Relaxed structures from a DFT study of cleavage through a sheet of Mg on Co sites in the (0001) plane of Co (P63/mmc); 4.78 Mg per nm² or 1 per 4 primitive cells of the plane, neutral cell, cut between atomic planes 1.98 Å apart

They can include metastable forms, forms that only their symmetry keeps from distorting, and reference structures, such as a clean host or a free molecule. Many lattices were held, and may come from another functional. Learned potentials proposed many of the starting structures, and made any amorphous part.

A slab (31 Co and 1 Mg atoms, net moment 49.5 μB), relaxed in PBEsol with the first 8 atoms held:
32
Lattice="4.9146 0 0 2.4573 4.2562 0 0 0 26.4" pbc="T T F"
Co 1.228 0.71 12.203
Co 3.685 0.71 12.203
Co 2.456 2.838 12.203
Co 4.914 2.838 12.203
Co 2.456 1.419 14.188
Co 4.914 1.419 14.188
Co 3.685 3.547 14.188
Co 6.142 3.547 14.188
Co 2.457 1.419 6.297
Co 4.914 1.419 6.297
Co 3.685 3.547 6.298
Co 6.142 3.548 6.297
Co 1.228 0.71 8.224
Co 3.685 0.71 8.228
Co 2.457 2.838 8.224
Co 4.914 2.838 8.224
Co 2.457 1.419 10.235
Co 4.913 1.419 10.235
Co 3.685 3.547 10.237
Co 6.142 3.548 10.235
Co 3.685 0.71 16.144
Co 1.228 0.721 16.175
Co 2.447 2.833 16.175
Co 4.923 2.833 16.175
Co 3.685 3.547 18.113
Co 2.484 1.403 18.161
Co 4.886 1.403 18.161
Co 6.142 3.579 18.161
Co 1.228 0.716 20.034
Co 2.451 2.835 20.034
Co 4.919 2.835 20.034
Mg 3.685 0.71 20.963

A periodic cell of the crystal with a sheet of the guest (Co31Mg, net moment 48.4 μB), relaxed in PBEsol with its height free:
{"group": "P-6m2", "cell": {"a": 4.915, "c": 16.019}, "sites": [["Co", "1c", "1/3", "2/3", 0], ["Co", "2h", "1/3", "2/3", 0.247], ["Co", "2i", "2/3", "1/3", 0.1231], ["Co", "2i", "2/3", "1/3", 0.377], ["Co", "3j", 0.3335, 0.1668, 0], ["Co", "3k", 0.3286, 0.1643, 0.5], ["Co", "6n", 0.1647, 0.3295, 0.3695], ["Co", "6n", 0.1664, 0.3329, 0.124], ["Co", "6n", 0.3347, 0.1673, 0.2484], ["Mg", "1d", "1/3", "2/3", 0.5]]}
